Relaxed point defects in Sc12V8C19 (R-3m)

Each is one defect in a periodic cell, named by the atoms that it adds and removes. Nearby atoms may have rearranged, and its site needn't be the most stable one. Unless it was free, the lattice is the bulk crystal's, which may come from another functional.

One interstitial H atom (C19HSc12V8), relaxed in LDA with the lattice free:
40
Lattice="3.2268 5.5889 0 0 -11.1779 0 0 26.0817 -11.6674" pbc="T T T"
Sc 1.666 15.862 -10.371
Sc 3.218 18.55 -10.371
Sc 1.543 21.451 -10.371
Sc 3.218 24.21 -10.421
C 1.606 13.963 -8.87
C 3.218 16.758 -8.869
C 1.604 19.552 -8.87
C 3.218 22.348 -8.87
V 1.609 12.103 -8.068
V 3.218 14.89 -8.068
V 1.6 17.692 -8.068
V 3.218 20.484 -8.095
C 1.607 8.376 -7.289
C 3.218 11.167 -7.289
C 1.603 13.965 -7.289
C 3.218 16.758 -7.298
Sc 1.605 10.238 -5.837
Sc 3.218 13.032 -5.837
Sc 1.605 15.826 -5.837
Sc 3.218 18.621 -5.837
C 1.607 6.511 -4.385
C 3.218 9.306 -4.376
C 1.603 12.1 -4.385
C 3.218 14.897 -4.385
V 1.609 2.783 -3.605
V 3.218 5.58 -3.579
V 1.6 8.372 -3.605
V 3.218 11.174 -3.606
C 1.606 0.923 -2.804
C 3.218 3.716 -2.804
C 1.604 6.512 -2.804
C 3.218 9.306 -2.805
Sc 1.666 -0.976 -1.302
Sc 3.218 1.854 -1.253
Sc 1.543 4.613 -1.302
Sc 3.218 7.514 -1.302
C 1.605 -2.803 -0.003
C 3.218 -0.009 -0.003
C 1.605 2.786 -0.003
H 3.218 5.58 -0.003
